Relaxed structures from a DFT study of interstitial H near the interface of amorphous HfO2 on amorphous In3GaZn2O8

They can include metastable forms and reference structures, such as a clean host or a free molecule. Learned potentials proposed many of the starting structures, and made any amorphous part.

A periodic cell (Ga10HHf40In30O160Zn20, charge -1), relaxed in r2SCAN:
261
Lattice="11 0 0 0 11 0 0 0 26.6804" pbc="T T T"
O 4.326 5.715 0.306
In 1.727 9.263 0.292
O 5.052 10.973 0.482
Ga 0.828 4.074 0.734
O 3.486 8.247 0.698
O 10.482 5.369 0.862
In 9.608 1.826 0.953
Zn 5.039 1.847 1.067
O 0.424 7.748 1.101
O 6.973 5.286 1.416
Zn 6.902 7.391 1.42
O 8.854 7.328 1.537
O 7.413 9.643 1.459
In 9.625 9.369 1.807
O 0.534 2.615 1.883
O 0.709 10.183 1.917
O 1.928 5.025 1.993
In 4.838 9.504 1.977
In 3.667 6.474 2.102
In 1.799 0.96 2.173
Zn 7.236 0.37 2.346
In 8.866 5.261 2.312
O 3.537 2.157 2.394
Ga 0.744 6.451 2.41
O 9.24 0.384 2.472
O 6.372 2.222 2.518
Zn 5.932 4.089 2.488
O 9.095 3.191 2.731
O 5.386 7.596 2.738
O 3.13 10.4 2.977
Zn 3.014 3.778 3.341
O 2.137 7.317 3.295
O 4.582 5.003 3.473
O 10.518 5.861 3.648
O 5.796 10.663 3.558
Zn 4.315 0.895 3.785
In 1.57 9.214 3.799
O 10.287 9.051 3.893
Zn 7.742 2.412 3.954
In 10.944 3.449 3.964
O 0.703 1.303 4.205
O 7.879 5.617 4.21
In 9.979 0.105 4.53
In 5.765 6.574 4.659
In 9.248 7.359 4.699
O 8.026 0.677 4.938
O 1.842 3.829 4.876
O 7.277 8.069 4.918
O 3.543 1.403 5.426
In 6.66 9.928 5.364
O 7.034 3.086 5.651
O 9.768 3.682 5.657
Ga 8.062 4.654 5.836
O 3.878 6.888 5.758
O 1.895 9.152 5.863
In 1.568 1.457 6.179
In 2.605 5.255 6.226
O 6.296 5.468 6.348
O 4.761 9.721 6.404
O 10.764 0.135 6.519
O 9.887 8.025 6.566
Ga 3.426 8.43 6.636
Ga 4.253 0.455 6.839
Zn 5.471 3.58 6.836
In 7.641 1.452 6.94
Zn 0.326 9.244 6.981
O 7.506 10.38 7.234
O 5.573 1.576 7.424
O 8.781 5.389 7.43
O 0.986 5.601 7.443
O 3.782 4.165 7.506
In 10.533 4.052 7.674
O 2.726 0.461 7.847
Ga 9.115 7.135 7.931
O 0.847 2.377 7.956
O 9.06 2.358 8.11
Zn 6.449 6.051 8.138
O 2.988 8.117 8.466
In 10.347 0.631 8.55
O 6.349 4.071 8.789
O 7.518 7.613 8.765
O 0.544 9.787 8.896
Zn 1.373 6.706 8.982
In 7.043 9.744 9.124
O 10.369 7.061 9.286
Zn 5.4 1.33 9.409
Zn 2.129 2.095 9.385
In 2.652 10.023 9.422
In 4.346 4.467 9.529
O 4.898 10.403 9.638
O 7.262 1.167 9.743
O 5.318 6.419 9.746
In 8.011 3.362 9.771
O 10.035 4.29 9.815
O 9.092 10.053 9.757
O 4.004 2.473 9.942
O 2.671 5.649 10.182
Ga 10.527 8.812 10.274
O 10.444 1.254 10.516
In 3.708 7.43 10.57
O 2.317 0.546 10.775
Ga 9.784 5.951 10.796
O 1.281 7.889 10.756
In 6.976 7.101 11.003
O 1.657 3.029 11.217
O 7.987 5.298 11.172
O 6.609 9.138 11.176
In 8.555 0.585 11.258
O 9.146 7.693 11.357
In 10.614 3.085 11.6
Ga 5.09 10.144 11.59
O 3.467 9.157 11.663
Zn 0.743 0.4 11.821
O 8.505 2.717 11.792
In 3.561 1.967 11.983
O 4.026 4.098 12.148
In 2.048 4.891 12.071
O 10.839 9.702 12.084
O 10.873 5.288 12.193
O 5.421 0.906 12.27
O 5.276 6.843 12.462
In 1.394 8.37 12.792
Zn 8.117 4.284 12.9
In 9.139 8.818 13.117
O 8.099 10.738 13.07
O 10.827 1.518 13.156
Ga 4.99 5.192 13.207
O 2.244 6.507 13.482
O 2.654 1.003 13.661
O 6.434 4.216 13.75
O 5.194 9.863 13.681
Zn 5.821 8.032 13.93
O 1.231 3.926 13.96
O 10.701 7.599 13.963
O 7.689 7.747 14.077
Hf 6.359 0.426 14.2
Zn 3.373 10.335 14.327
O 9.271 4.675 14.406
Hf 0.099 5.675 14.386
Zn 9.747 0.74 14.649
Hf 1.17 2.068 14.673
O 2.223 8.815 14.762
O 5.258 2.008 15.041
O 4.358 5.357 14.985
O 8.065 0.421 15.427
Hf 3.107 6.973 15.392
O 0.46 10.956 15.385
Zn 8.367 6.742 15.513
O 10.421 2.424 15.68
Hf 5.883 3.982 15.699
O 4.872 8.008 15.657
O 1.545 5.822 15.977
O 2.48 2.376 16.227
O 5.765 10.797 16.153
O 7.525 2.841 16.341
O 10.058 5.995 16.273
Hf 9.288 3.919 16.395
O 7.016 5.495 16.352
O 3.098 10.714 16.442
Hf 1.177 9.695 16.672
Hf 4.399 1.39 16.798
O 7.679 7.953 17.03
Hf 5.863 8.917 17.145
H 3.601 10.195 17.145
Hf 7.811 0.967 17.322
O 4.729 3.44 17.286
O 2.483 7.86 17.322
O 10.768 8.297 17.386
O 0.112 4.106 17.616
Hf 0.641 6.419 17.72
O 9.505 10.691 17.654
Hf 1.984 3.329 17.906
O 8.629 4.653 18.198
O 5.944 1.315 18.28
O 9.23 2.072 18.29
Hf 7.109 6.032 18.332
O 5.328 7.409 18.388
Hf 9.011 8.836 18.359
O 4.455 9.881 18.427
O 7.221 10.057 18.491
O 1.262 10.659 18.459
O 3.377 1.949 18.667
O 2.187 5.165 18.747
O 0.898 2.122 19.117
Hf 10.478 0.564 19.252
O 5.971 4.856 19.319
Hf 3.583 8.132 19.336
Hf 5.251 3.038 19.441
Hf 10.031 3.676 19.449
O 10.667 5.859 19.52
O 8.352 7.201 19.489
O 1.461 7.698 19.727
O 9.994 9.503 20.011
Hf 5.901 10.707 20.02
Hf 2.501 0.692 20.065
O 6.828 2.462 20.491
O 3.624 6.587 20.641
O 4.517 1.033 20.691
O 9.829 1.94 20.727
O 8.687 4.51 20.709
Hf 1.522 5.766 20.667
O 2.72 9.703 20.679
O 5.085 9.051 20.846
O 0.652 0.177 21.002
O 0.479 3.989 21.039
O 4.284 3.698 21.121
Hf 9.294 6.342 21.164
Hf 0.71 9.074 21.188
O 7.327 10.664 21.355
O 2.303 1.927 21.692
O 0.105 6.976 21.885
Hf 7.499 3.486 22.009
Hf 0.322 2.135 22.108
O 8.033 7.619 22.078
Hf 4.405 5.501 22.213
O 6.415 5.196 22.373
O 2.268 5.644 22.536
Hf 4.155 2.149 22.642
Hf 3.922 9.123 22.566
Hf 8.222 9.537 22.649
O 1.98 8.565 22.79
O 10.236 9.393 22.782
O 4.189 0.025 23.075
O 8.855 5.355 23.061
O 6.191 2.348 23.225
O 4.84 7.363 23.224
O 8.913 2.607 23.268
O 4.042 4.051 23.601
O 0.607 0.67 23.721
O 0.455 3.249 23.807
Hf 7.254 6.595 23.802
Hf 1.354 6.88 23.839
O 7.286 8.66 24.233
O 8.631 10.927 24.216
O 3.231 1.84 24.533
Hf 9.739 4.193 24.544
Hf 7.527 1.692 24.674
Hf 10.511 10.236 24.699
O 3.782 9.173 24.803
O 6.136 0.179 24.894
O 10.935 5.902 24.88
O 5.754 5.78 24.982
O 2.814 6.297 25.022
Hf 4.12 0.1 25.239
O 0.598 8.494 25.226
Hf 1.186 1.859 25.294
O 8.031 3.515 25.459
O 8.409 6.267 25.461
Hf 3.861 4.287 25.58
Hf 4.49 7.371 25.599
Hf 7.279 9.89 26.075
O 10.832 0.542 26.199
O 10.592 3.092 26.166
O 9.286 9.14 26.189
O 5.292 3.11 26.317
O 2.159 3.51 26.26
Zn 6.743 4.663 26.304
Hf 10.031 7.107 26.343
O 2.372 0.277 26.421
O 6.073 8.255 26.511
O 7.933 0.954 26.603

A periodic cell (Ga10HHf40In30O160Zn20, charge +1), relaxed in r2SCAN:
261
Lattice="11 0 0 0 11 0 0 0 26.6804" pbc="T T T"
O 4.352 5.723 0.331
In 1.734 9.247 0.285
O 5.078 10.992 0.522
Ga 0.846 4.074 0.75
O 3.483 8.247 0.732
O 10.518 5.385 0.916
In 9.631 1.824 0.955
Zn 5.064 1.865 1.072
O 0.415 7.773 1.137
O 6.996 5.288 1.435
Zn 6.914 7.383 1.434
O 7.434 9.636 1.487
O 8.863 7.329 1.599
In 9.633 9.378 1.806
O 0.579 2.608 1.917
O 0.719 10.192 1.934
In 1.87 0.943 2.024
O 1.943 5.03 2.007
In 4.863 9.492 1.969
In 3.662 6.485 2.108
Zn 7.227 0.4 2.268
In 8.882 5.252 2.328
O 3.565 2.154 2.406
Ga 0.739 6.444 2.416
O 9.245 0.395 2.485
O 6.404 2.25 2.518
Zn 5.923 4.103 2.469
O 9.132 3.188 2.756
O 5.387 7.593 2.769
O 3.139 10.398 2.964
Zn 3.019 3.777 3.314
O 2.129 7.313 3.313
O 4.589 5.003 3.481
O 5.804 10.687 3.549
O 10.519 5.882 3.675
Zn 4.287 0.87 3.799
In 1.571 9.223 3.755
Zn 7.753 2.396 3.95
O 10.288 9.072 3.906
In 10.973 3.407 3.969
O 0.695 1.287 4.243
O 7.894 5.62 4.222
In 9.97 0.116 4.52
In 5.764 6.569 4.657
In 9.243 7.36 4.668
O 1.849 3.865 4.836
O 8.026 0.666 4.946
O 7.281 8.07 4.914
In 6.65 9.928 5.336
O 3.519 1.381 5.44
O 7.047 3.07 5.647
O 9.78 3.651 5.647
O 3.86 6.884 5.75
Ga 8.073 4.633 5.824
O 1.873 9.178 5.823
In 1.549 1.344 6.197
In 2.598 5.248 6.214
O 6.292 5.452 6.326
O 4.745 9.708 6.356
O 10.713 0.089 6.522
O 9.885 7.98 6.542
Ga 3.398 8.435 6.606
Ga 4.246 0.43 6.847
Zn 5.473 3.561 6.816
In 7.632 1.43 6.94
Zn 0.307 9.21 6.964
O 7.473 10.359 7.217
O 5.566 1.559 7.402
O 8.778 5.36 7.413
O 0.983 5.566 7.437
O 3.79 4.164 7.474
In 10.527 4.016 7.671
O 2.708 0.386 7.831
O 0.835 2.333 7.926
Ga 9.108 7.106 7.913
O 9.055 2.322 8.099
Zn 6.447 6.022 8.114
O 2.966 8.103 8.423
In 10.322 0.595 8.564
O 7.511 7.593 8.736
O 6.347 4.038 8.767
O 0.515 9.753 8.87
Zn 1.36 6.683 8.976
In 7.027 9.731 9.118
O 10.354 7.032 9.269
Zn 5.402 1.324 9.399
Zn 2.086 2.067 9.379
In 2.623 9.972 9.435
In 4.338 4.446 9.503
O 4.908 10.399 9.593
O 7.26 1.137 9.741
O 5.31 6.391 9.704
O 9.068 10.034 9.746
In 8.001 3.331 9.77
O 10.009 4.257 9.794
O 3.983 2.456 9.892
O 2.667 5.628 10.156
Ga 10.505 8.787 10.262
O 10.428 1.233 10.517
In 3.717 7.382 10.57
O 2.286 0.531 10.733
O 1.275 7.871 10.721
Ga 9.756 5.918 10.778
In 6.972 7.065 10.963
O 1.624 3.022 11.164
O 7.961 5.262 11.167
O 6.558 9.086 11.159
In 8.552 0.565 11.283
O 9.123 7.669 11.332
In 10.589 3.06 11.626
O 3.455 9.147 11.561
Ga 5.067 10.141 11.556
O 8.473 2.696 11.783
Zn 0.748 0.399 11.855
In 3.548 1.975 11.932
In 2.02 4.859 12.046
O 10.831 9.681 12.049
O 4.013 4.09 12.121
O 10.841 5.26 12.162
O 5.383 0.878 12.258
O 5.246 6.799 12.418
In 1.374 8.33 12.762
Zn 8.058 4.239 12.918
In 9.14 8.789 13.109
O 8.044 10.665 13.055
O 10.762 1.491 13.162
Ga 4.976 5.159 13.218
O 2.22 6.457 13.437
O 2.542 1.052 13.527
O 5.113 9.839 13.683
O 6.383 4.157 13.786
Zn 5.875 8.047 13.781
O 1.18 3.903 13.921
O 10.694 7.571 13.917
O 7.691 7.695 14.056
Hf 6.331 0.397 14.221
Zn 3.239 10.455 14.269
O 9.239 4.632 14.398
Hf 0.039 5.644 14.357
Zn 9.757 0.685 14.704
Hf 1.129 2.065 14.691
O 2.295 8.762 14.657
O 4.359 5.4 14.99
O 5.23 1.933 15.098
H 4.538 8.972 15.339
O 8.037 0.476 15.415
Hf 3.031 6.907 15.356
O 0.464 10.909 15.368
Zn 8.307 6.738 15.556
O 4.871 8.104 15.634
O 10.396 2.405 15.693
Hf 5.839 3.926 15.764
O 1.5 5.793 15.933
O 5.799 10.703 16.149
O 2.445 2.37 16.216
O 10.028 5.993 16.249
O 3.113 10.718 16.262
O 7.501 2.864 16.384
Hf 9.287 3.917 16.413
O 6.947 5.497 16.376
Hf 1.359 9.742 16.678
Hf 4.326 1.22 16.835
O 7.677 7.969 17.064
Hf 7.812 0.995 17.338
O 4.638 3.435 17.314
O 2.482 7.826 17.272
Hf 5.909 9.009 17.334
O 10.812 8.307 17.395
O 0.131 4.118 17.607
Hf 0.64 6.427 17.707
O 9.476 10.709 17.675
Hf 2.022 3.332 17.903
O 8.642 4.679 18.204
O 5.947 1.299 18.278
O 9.241 2.102 18.283
Hf 7.105 6.029 18.35
O 5.294 7.402 18.385
Hf 9.08 8.824 18.356
O 1.299 10.686 18.468
O 4.51 9.936 18.56
O 7.238 10.055 18.573
O 3.368 1.895 18.666
O 2.19 5.183 18.746
O 0.903 2.151 19.128
Hf 10.493 0.582 19.247
O 5.988 4.826 19.329
Hf 5.231 3.019 19.43
Hf 10.058 3.695 19.449
Hf 3.596 8.164 19.371
O 10.682 5.881 19.521
O 8.355 7.208 19.504
O 1.491 7.723 19.738
O 10.027 9.506 20.015
Hf 2.507 0.685 20.092
Hf 5.923 10.758 20.1
O 6.815 2.413 20.488
O 4.509 1.065 20.733
O 9.832 1.954 20.723
O 8.7 4.513 20.725
Hf 1.536 5.783 20.663
O 3.645 6.614 20.665
O 2.729 9.711 20.732
O 5.118 9.078 20.93
O 0.651 0.192 21.013
O 4.292 3.707 21.13
O 0.484 4.007 21.055
Hf 9.299 6.352 21.164
Hf 0.717 9.082 21.211
O 7.358 10.699 21.434
O 2.301 1.94 21.718
O 0.114 6.988 21.89
Hf 7.495 3.459 21.984
Hf 0.322 2.149 22.103
O 8.034 7.619 22.103
Hf 4.418 5.502 22.218
O 6.429 5.188 22.388
O 2.28 5.647 22.544
Hf 3.925 9.134 22.602
Hf 4.149 2.161 22.658
Hf 8.222 9.529 22.691
O 1.979 8.566 22.829
O 10.237 9.401 22.811
O 4.195 0.039 23.118
O 8.879 5.374 23.088
O 6.195 2.351 23.249
O 8.901 2.613 23.28
O 4.829 7.366 23.278
O 4.047 4.059 23.62
O 0.612 0.674 23.739
O 0.447 3.252 23.827
Hf 7.273 6.58 23.813
Hf 1.365 6.87 23.842
O 7.292 8.641 24.286
O 8.63 10.918 24.276
O 3.224 1.844 24.568
Hf 9.734 4.204 24.552
Hf 7.527 1.701 24.688
Hf 10.523 10.245 24.711
O 6.142 0.181 24.928
O 10.945 5.906 24.913
O 3.77 9.194 24.859
O 5.77 5.783 25.004
O 2.818 6.3 25.058
Hf 4.135 0.117 25.267
Hf 1.187 1.889 25.286
O 0.602 8.498 25.254
O 8.057 3.5 25.503
O 8.418 6.25 25.504
Hf 3.874 4.3 25.596
Hf 4.502 7.373 25.599
Hf 7.291 9.884 26.091
O 10.858 0.557 26.223
O 10.609 3.116 26.204
O 9.303 9.141 26.232
O 5.311 3.125 26.337
O 2.181 3.509 26.29
Zn 6.769 4.675 26.311
Hf 10.043 7.106 26.362
O 2.397 0.302 26.518
O 6.052 8.279 26.572
O 7.93 0.955 26.656

A periodic cell (Ga10HHf40In30O160Zn20, charge +1), relaxed in r2SCAN:
261
Lattice="11 0 0 0 11 0 0 0 26.6804" pbc="T T T"
O 4.335 5.739 0.33
In 1.713 9.247 0.265
O 5.053 0.013 0.511
Ga 0.83 4.082 0.744
O 3.467 8.259 0.719
O 10.495 5.389 0.911
In 9.618 1.836 0.957
Zn 5.046 1.879 1.079
O 0.394 7.782 1.126
O 6.992 5.3 1.424
Zn 6.891 7.387 1.421
O 7.401 9.654 1.471
O 8.84 7.338 1.574
In 9.589 9.389 1.792
O 0.561 2.612 1.911
O 0.671 10.22 1.889
In 1.863 0.958 1.969
O 1.927 5.05 1.986
In 4.848 9.506 1.952
In 3.642 6.505 2.113
Zn 7.197 0.428 2.249
In 8.866 5.263 2.341
O 3.546 2.168 2.403
Zn 5.904 4.12 2.444
Ga 0.716 6.451 2.407
O 9.206 0.408 2.479
O 6.403 2.276 2.509
O 9.117 3.198 2.769
O 5.373 7.609 2.754
O 3.106 10.413 2.912
Zn 3.007 3.798 3.303
O 2.096 7.344 3.291
O 4.584 5.017 3.465
O 5.766 10.717 3.522
O 10.49 5.917 3.668
In 1.504 9.256 3.677
Zn 4.225 0.865 3.804
O 10.234 9.088 3.887
Zn 7.715 2.438 3.976
In 10.963 3.396 3.983
O 7.871 5.622 4.245
O 0.647 1.287 4.253
In 9.911 0.129 4.51
In 5.759 6.576 4.654
In 9.22 7.374 4.677
O 1.829 3.938 4.797
O 7.267 8.1 4.876
O 7.976 0.698 4.961
In 6.614 9.95 5.299
O 3.458 1.369 5.447
O 9.762 3.662 5.648
O 3.816 6.909 5.639
O 7.015 3.106 5.691
O 1.816 9.326 5.727
Ga 8.062 4.657 5.868
In 1.501 1.192 6.202
In 2.577 5.278 6.208
O 4.709 9.725 6.294
O 6.298 5.529 6.374
O 10.633 0.043 6.514
Ga 3.325 8.476 6.456
O 9.887 7.928 6.565
Ga 4.212 0.429 6.845
Zn 5.463 3.617 6.867
In 7.573 1.435 6.972
Zn 0.302 9.178 6.956
O 7.384 10.36 7.21
O 5.507 1.58 7.413
O 3.79 4.253 7.5
O 8.802 5.314 7.47
O 0.981 5.541 7.472
In 10.551 3.983 7.666
O 2.693 0.317 7.863
O 0.815 2.259 7.92
Ga 9.154 7.043 7.957
O 9.029 2.338 8.091
Zn 6.324 6.098 8.178
O 2.796 8.106 8.181
In 10.277 0.605 8.535
O 6.292 4.132 8.816
O 7.538 7.548 8.763
O 0.421 9.745 8.866
Zn 1.492 6.722 8.958
In 6.947 9.634 9.072
Zn 2.112 1.941 9.34
O 10.438 7.064 9.33
Zn 5.338 1.266 9.399
In 2.572 9.798 9.443
In 4.284 4.479 9.554
O 4.884 10.317 9.644
O 7.204 1.243 9.707
O 8.956 10.063 9.691
In 7.969 3.376 9.756
O 10.012 4.251 9.803
O 5.216 6.511 9.826
O 3.956 2.446 9.882
O 2.637 5.621 10.24
Ga 10.344 8.845 10.197
O 10.378 1.183 10.504
O 2.301 0.418 10.713
O 1.648 8.053 10.669
Ga 9.769 5.902 10.791
In 6.952 7.057 11.022
In 3.69 7.282 11.103
In 8.449 0.579 11.229
O 1.625 2.93 11.181
O 7.97 5.26 11.178
O 6.654 9.112 11.179
O 9.105 7.658 11.319
In 10.581 3.014 11.577
Ga 5.162 10.132 11.6
Zn 0.724 0.349 11.778
O 8.476 2.695 11.773
In 3.552 1.908 11.916
O 3.587 9.203 11.982
O 10.802 9.61 11.96
O 4.04 4.05 12.108
In 2.02 4.761 12.092
O 10.865 5.25 12.173
O 5.436 0.887 12.256
O 5.328 6.776 12.552
In 1.316 8.312 12.761
Zn 8.05 4.22 12.91
O 10.83 1.461 13.124
In 9.098 8.785 13.09
O 8.146 10.729 13.067
Ga 4.963 5.1 13.258
O 2.473 6.541 13.252
O 2.622 0.973 13.555
O 6.393 4.113 13.799
O 5.332 9.857 13.758
O 10.68 7.516 13.875
Zn 3.348 10.222 13.938
O 1.221 3.893 13.957
Zn 5.851 8.013 14.028
O 7.705 7.658 14.06
Hf 6.378 0.444 14.257
O 9.223 4.592 14.403
Hf 0.006 5.589 14.366
Zn 9.745 0.7 14.616
Hf 1.176 1.99 14.667
O 2.196 8.766 14.68
O 4.331 5.328 15.009
O 5.207 1.949 15.108
Hf 3.108 6.984 15.346
O 8.084 0.4 15.434
O 0.463 10.918 15.354
O 10.422 2.391 15.64
Zn 8.324 6.695 15.552
O 4.836 8.053 15.716
Hf 5.834 3.921 15.768
O 1.502 5.871 15.855
O 2.45 2.243 16.246
O 10.026 5.941 16.249
O 3.15 10.622 16.215
O 5.835 10.785 16.227
H 3.721 9.841 16.274
O 7.495 2.806 16.366
Hf 9.282 3.849 16.414
O 6.955 5.471 16.379
Hf 1.209 9.675 16.666
Hf 4.381 1.252 16.861
O 7.688 7.933 17.044
Hf 5.889 8.919 17.228
Hf 7.812 0.929 17.339
O 4.635 3.394 17.319
O 2.474 7.846 17.271
O 10.783 8.272 17.358
O 0.151 4.09 17.581
Hf 0.655 6.386 17.67
O 9.516 10.676 17.658
Hf 2.033 3.295 17.895
O 9.261 2.077 18.249
O 8.643 4.643 18.199
O 5.96 1.3 18.322
Hf 7.11 6.009 18.351
O 5.338 7.4 18.436
Hf 9.044 8.814 18.364
O 1.3 10.671 18.421
O 4.503 9.905 18.493
O 7.255 10.036 18.536
O 3.382 1.886 18.689
O 2.192 5.166 18.71
O 0.919 2.131 19.123
Hf 10.506 0.566 19.231
O 5.973 4.817 19.313
Hf 10.06 3.678 19.438
Hf 3.609 8.155 19.366
Hf 5.243 3.008 19.461
O 10.687 5.862 19.499
O 8.36 7.191 19.501
O 1.492 7.713 19.731
O 10.03 9.488 20.001
Hf 5.907 10.707 20.05
Hf 2.515 0.675 20.096
O 6.83 2.451 20.515
Hf 1.539 5.774 20.642
O 3.633 6.581 20.646
O 4.526 1.036 20.734
O 9.84 1.94 20.704
O 8.71 4.503 20.717
O 2.726 9.701 20.717
O 5.09 9.046 20.899
O 0.654 0.177 20.995
O 0.491 3.993 21.039
O 4.283 3.696 21.14
Hf 9.303 6.341 21.157
Hf 0.715 9.067 21.198
O 7.342 10.664 21.385
O 2.305 1.924 21.715
O 0.111 6.978 21.878
Hf 7.501 3.49 22.01
Hf 0.322 2.142 22.091
O 8.042 7.613 22.095
Hf 4.399 5.5 22.222
O 6.412 5.205 22.38
O 2.264 5.641 22.535
Hf 3.914 9.132 22.596
Hf 4.155 2.154 22.661
Hf 8.215 9.528 22.669
O 1.973 8.563 22.82
O 10.23 9.4 22.795
O 4.194 0.033 23.112
O 8.855 5.355 23.075
O 6.193 2.362 23.254
O 8.908 2.606 23.279
O 4.813 7.368 23.267
O 4.037 4.055 23.625
O 0.607 0.672 23.722
O 0.444 3.254 23.813
Hf 7.255 6.589 23.805
Hf 1.351 6.867 23.833
O 7.272 8.649 24.261
O 8.617 10.918 24.253
Hf 9.729 4.202 24.547
O 3.216 1.838 24.559
Hf 7.526 1.701 24.683
Hf 10.51 10.249 24.695
O 6.132 0.187 24.92
O 10.93 5.907 24.904
O 3.749 9.194 24.85
O 5.754 5.79 24.999
O 2.803 6.298 25.047
O 0.585 8.5 25.237
Hf 4.123 0.116 25.261
Hf 1.173 1.894 25.271
O 8.045 3.508 25.489
O 8.402 6.262 25.485
Hf 3.86 4.309 25.599
Hf 4.484 7.377 25.597
Hf 7.279 9.888 26.074
O 10.837 0.571 26.198
O 10.598 3.123 26.195
O 9.286 9.148 26.215
O 5.296 3.144 26.348
O 2.169 3.504 26.288
Zn 6.761 4.682 26.302
Hf 10.024 7.11 26.356
O 2.375 0.305 26.5
O 7.924 0.961 26.644
O 6.04 8.287 26.551
